Relaxed structures: amorphous Hf0.8Y0.2O1.63N0.18 on GaN

The learned potential PET-MAD made the insulator by melting and quenching. DFT then relaxed each cell, the stacks only partly.

A periodic stack with two interfaces, and hydrogen caps where the channel is cut (Ga120H18Hf32N128O73Y8), relaxed in r2SCAN:
379
Lattice="9.5674 5.5237 0 -9.5674 5.5237 0 0 0 45.0572" pbc="T T T"
Ga -4.792 2.776 0.021
Ga 1.598 2.777 0.017
Ga 6.363 5.525 0.02
Ga 4.756 2.762 0.06
Ga 3.16 5.555 0.094
Ga -6.411 5.492 0.266
N -3.159 1.852 0.612
N 0.001 1.862 0.602
N -1.598 4.612 0.564
N 1.56 4.604 0.629
N 7.97 4.612 0.616
N -3.193 7.385 0.632
N -0.036 7.354 0.607
N 3.156 1.855 0.698
N -4.762 4.617 0.696
N 4.766 4.609 0.659
N 3.155 7.395 0.674
N 1.521 10.107 0.703
Ga -1.592 4.604 2.544
Ga -3.18 1.847 2.574
Ga -0.004 1.845 2.574
Ga 3.183 1.853 2.635
Ga -4.766 4.6 2.622
Ga 1.583 4.605 2.592
Ga 4.784 4.605 2.607
Ga -3.185 7.363 2.587
Ga -0.002 7.362 2.567
Ga 3.181 7.377 2.6
Ga -1.592 10.126 2.582
Ga 1.57 10.113 2.624
N 0 0 3.237
N -4.784 2.762 3.237
N -1.595 2.762 3.237
N 1.595 2.762 3.237
N 4.784 2.762 3.237
N -6.378 5.524 3.237
N -3.189 5.524 3.237
N 0 5.524 3.237
N 3.189 5.524 3.237
N 6.378 5.524 3.237
N -1.595 8.286 3.237
N 1.595 8.286 3.237
Ga 0 0 5.194
Ga -4.784 2.762 5.194
Ga -1.595 2.762 5.194
Ga 1.595 2.762 5.194
Ga 4.784 2.762 5.194
Ga -6.378 5.524 5.194
Ga -3.189 5.524 5.194
Ga 0 5.524 5.194
Ga 3.189 5.524 5.194
Ga 6.378 5.524 5.194
Ga -1.595 8.286 5.194
Ga 1.595 8.286 5.194
N -3.189 1.841 5.835
N 0 1.841 5.835
N 3.189 1.841 5.835
N -7.973 4.603 5.835
N -4.784 4.603 5.835
N -1.595 4.603 5.835
N 1.595 4.603 5.835
N 4.784 4.603 5.835
N 7.973 4.603 5.835
N -3.189 7.365 5.835
N 0 7.365 5.835
N 3.189 7.365 5.835
Ga -3.189 1.841 7.791
Ga 0 1.841 7.791
Ga 3.189 1.841 7.791
Ga -7.973 4.603 7.791
Ga -4.784 4.603 7.791
Ga -1.595 4.603 7.791
Ga 1.595 4.603 7.791
Ga 4.784 4.603 7.791
Ga 7.973 4.603 7.791
Ga -3.189 7.365 7.791
Ga 0 7.365 7.791
Ga 3.189 7.365 7.791
N 0 0 8.432
N -4.784 2.762 8.432
N -1.595 2.762 8.432
N 1.595 2.762 8.432
N 4.784 2.762 8.432
N -6.378 5.524 8.432
N -3.189 5.524 8.432
N 0 5.524 8.432
N 3.189 5.524 8.432
N 6.378 5.524 8.432
N -1.595 8.286 8.432
N 1.595 8.286 8.432
Ga 0 0 10.389
Ga -4.784 2.762 10.389
Ga -1.595 2.762 10.389
Ga 1.595 2.762 10.389
Ga 4.784 2.762 10.389
Ga -6.378 5.524 10.389
Ga -3.189 5.524 10.389
Ga 0 5.524 10.389
Ga 3.189 5.524 10.389
Ga 6.378 5.524 10.389
Ga -1.595 8.286 10.389
Ga 1.595 8.286 10.389
N -3.189 1.841 11.029
N 0 1.841 11.029
N 3.189 1.841 11.029
N -7.973 4.603 11.029
N -4.784 4.603 11.029
N -1.595 4.603 11.029
N 1.595 4.603 11.029
N 4.784 4.603 11.029
N 7.973 4.603 11.029
N -3.189 7.365 11.029
N 0 7.365 11.029
N 3.189 7.365 11.029
H -3.189 1.841 12.049
H 0 1.841 12.049
H 3.189 1.841 12.049
H -7.973 4.603 12.049
H -1.595 4.603 12.049
H 4.784 4.603 12.049
H -3.189 7.365 12.049
H 0 7.365 12.049
H 3.189 7.365 12.049
H -3.189 1.841 16.009
H 0 1.841 16.009
H 3.189 1.841 16.009
H -7.973 4.603 16.009
H -1.595 4.603 16.009
H 4.784 4.603 16.009
H -3.189 7.365 16.009
H 0 7.365 16.009
H 3.189 7.365 16.009
N -3.189 1.841 17.029
N 0 1.841 17.029
N 3.189 1.841 17.029
N -7.973 4.603 17.029
N -4.784 4.603 17.029
N -1.595 4.603 17.029
N 1.595 4.603 17.029
N 4.784 4.603 17.029
N 7.973 4.603 17.029
N -3.189 7.365 17.029
N 0 7.365 17.029
N 3.189 7.365 17.029
Ga 0 0 17.669
Ga -4.784 2.762 17.669
Ga -1.595 2.762 17.669
Ga 1.595 2.762 17.669
Ga 4.784 2.762 17.669
Ga -6.378 5.524 17.669
Ga -3.189 5.524 17.669
Ga 0 5.524 17.669
Ga 3.189 5.524 17.669
Ga 6.378 5.524 17.669
Ga -1.595 8.286 17.669
Ga 1.595 8.286 17.669
N 0 0 19.626
N -4.784 2.762 19.626
N -1.595 2.762 19.626
N 1.595 2.762 19.626
N 4.784 2.762 19.626
N -6.378 5.524 19.626
N -3.189 5.524 19.626
N 0 5.524 19.626
N 3.189 5.524 19.626
N 6.378 5.524 19.626
N -1.595 8.286 19.626
N 1.595 8.286 19.626
Ga -3.189 1.841 20.266
Ga 0 1.841 20.266
Ga 3.189 1.841 20.266
Ga -7.973 4.603 20.266
Ga -4.784 4.603 20.266
Ga -1.595 4.603 20.266
Ga 1.595 4.603 20.266
Ga 4.784 4.603 20.266
Ga 7.973 4.603 20.266
Ga -3.189 7.365 20.266
Ga 0 7.365 20.266
Ga 3.189 7.365 20.266
N -3.189 1.841 22.223
N 0 1.841 22.223
N 3.189 1.841 22.223
N -7.973 4.603 22.223
N -4.784 4.603 22.223
N -1.595 4.603 22.223
N 1.595 4.603 22.223
N 4.784 4.603 22.223
N 7.973 4.603 22.223
N -3.189 7.365 22.223
N 0 7.365 22.223
N 3.189 7.365 22.223
Ga 0 0 22.863
Ga -4.784 2.762 22.863
Ga -1.595 2.762 22.863
Ga 1.595 2.762 22.863
Ga 4.784 2.762 22.863
Ga -6.378 5.524 22.863
Ga -3.189 5.524 22.863
Ga 0 5.524 22.863
Ga 3.189 5.524 22.863
Ga 6.378 5.524 22.863
Ga -1.595 8.286 22.863
Ga 1.595 8.286 22.863
N 0 0 24.82
N -4.784 2.762 24.82
N -1.595 2.762 24.82
N 1.595 2.762 24.82
N 4.784 2.762 24.82
N -6.378 5.524 24.82
N -3.189 5.524 24.82
N 0 5.524 24.82
N 3.189 5.524 24.82
N 6.378 5.524 24.82
N -1.595 8.286 24.82
N 1.595 8.286 24.82
Ga -4.78 4.603 25.444
Ga -3.182 1.839 25.459
Ga -0.004 1.843 25.483
Ga 3.178 1.836 25.462
Ga -7.979 4.61 25.484
Ga -1.581 4.593 25.488
Ga 1.594 4.603 25.48
Ga 4.781 4.607 25.458
Ga -3.178 7.367 25.454
Ga 0 7.357 25.481
Ga 3.19 7.367 25.461
Ga -1.586 10.127 25.476
N -0.006 1.85 27.416
N -7.978 4.62 27.448
N -4.748 4.594 27.382
N -1.552 4.582 27.446
N 1.615 4.603 27.434
N 4.779 4.588 27.409
N -6.398 7.331 27.411
N 0.015 7.339 27.434
N 6.384 7.332 27.389
N -3.154 7.369 27.4
N 3.203 7.376 27.409
N -1.567 10.123 27.428
Ga -4.747 2.752 27.994
Ga -6.341 5.477 28.037
Ga -3.15 5.521 27.991
Ga 6.393 5.499 28.017
Ga -4.785 8.247 27.95
Ga 1.6 8.287 28.045
Ga -0.01 0.042 28.113
Ga 1.576 2.757 28.082
Ga 0.032 5.508 28.12
Ga 3.207 5.541 28.053
Ga -1.56 8.287 28.09
Ga -1.613 2.733 28.154
O -3.056 5.5 29.837
O -4.868 8.122 29.794
O -4.664 2.791 29.86
O 6.271 5.37 29.874
O -6.039 5.467 29.898
O 3.121 5.668 29.915
O -1.46 8.303 29.932
O 1.642 8.395 29.874
O -0.05 0.17 29.987
N -1.725 2.515 30
N 1.54 2.783 30.003
O 0.179 5.497 30.029
Hf -6.476 7.192 30.925
Hf 1.75 4.652 31.028
Hf -0.136 1.974 31.118
Hf 5.607 3.863 31.103
Hf -4.329 4.655 31.103
Y 0.17 9.354 31.143
Y -1.541 6.424 31.221
Hf 6.363 7.134 31.163
Y 3.149 7.64 31.202
O 3.592 3.547 31.863
O -5.127 6.248 32.139
O -8.031 6.38 32.074
O -2.783 8.202 32.198
N -4.379 2.903 32.332
O 5.505 5.5 32.291
O 0.533 3.612 32.427
O -2.852 5.119 32.525
O 2.24 6.058 32.525
O -1.74 2.009 32.587
O 1.974 8.957 32.615
O -0.281 7.485 32.701
O -0.467 10.139 33.237
Hf -2.945 3.34 33.829
Y 3.936 4.868 33.751
Hf -8.137 5.316 33.844
Hf -4.39 6.603 33.963
Hf 1.394 7.496 34.049
Hf -1.667 8.648 33.956
O 5.376 3.178 34.241
Hf 0.462 3.399 34.433
O -6.433 6.295 34.463
O 2.486 3.494 34.678
O -1.323 4.21 34.801
O -4.232 4.7 34.774
O -2.524 6.89 34.83
O 3.102 6.668 34.998
O 0.739 5.524 35.113
O 1.794 9.296 35.147
N 0.559 1.294 35.191
O -0.26 7.804 35.264
O -2.773 1.834 35.406
O 7.413 4.387 35.591
Hf -1.14 6.026 36.015
Hf 2.488 1.847 36.139
O -4.916 7.165 36.203
Hf 5.701 3.45 36.296
N 4.277 4.799 36.368
Hf 8.429 6.073 36.428
Hf 2.278 5.275 36.48
Y 4.925 7.027 36.455
O 1.209 3.438 36.666
Hf -4.706 5.117 36.728
O -5.593 3.385 36.874
O -2.741 4.948 36.957
O -6.819 5.605 37.24
Hf 1.853 9.217 37.211
O -0.015 10.109 37.41
O 2.038 7.137 37.536
O -1.703 7.266 37.705
O -0.797 2.034 38.027
O -0.407 5.045 38.038
O 7.09 5.643 37.962
O -3.879 8.793 38.342
O 2.591 2.236 38.533
O 2.414 4.817 38.527
Hf 0.544 3.421 38.584
O 4.902 6.994 38.703
O -4.459 5.656 38.765
Y -1.637 9.172 38.825
Hf -2.288 5.589 38.862
O 2.37 9.477 39.207
Hf -2.619 1.675 39.302
Hf 4.005 3.602 39.312
Hf -6.42 5.798 39.422
Hf 2.943 6.734 39.406
O -2.361 3.689 39.749
O -1.128 0.806 40.645
O -1.88 6.518 40.63
O 0.66 3.509 40.703
O 1.215 6.41 40.708
O -5.376 7.63 40.656
O 6.504 3.996 40.795
N 3.602 5.076 40.767
O -0.45 9.072 40.797
O -7.85 6.487 40.978
O 3.534 7.711 41.025
O 6.173 7.19 41.126
O -5.52 5.169 41.252
Y -3.367 7.512 41.834
Hf 0.064 1.864 41.873
Y -3.086 3.8 41.935
Hf 1.787 4.842 41.882
Hf 7.9 4.761 41.956
Hf 0.022 7.482 41.953
Hf 4.71 6.315 42.138
Hf -6.385 6.921 42.32
Hf 3.127 9.155 42.306
O 1.692 2.749 43.106
O -1.378 2.868 43.052
O 0.229 5.646 43.087
O -1.645 8.399 43.118
N 1.397 8.38 43.105
O -0.228 0.26 43.175
O 6.291 5.399 43.22
O -3.188 5.627 43.162
N 4.724 8.279 43.213
O 3.131 5.515 43.313
O -4.98 8.002 43.306
O -6.629 5.382 43.515
Ga -1.577 2.775 44.949
Ga -0.001 0.014 45.032
Ga -0.007 5.534 44.96
Ga -3.213 5.551 44.996
Ga -1.611 8.3 45.045
Ga 1.55 8.289 44.982
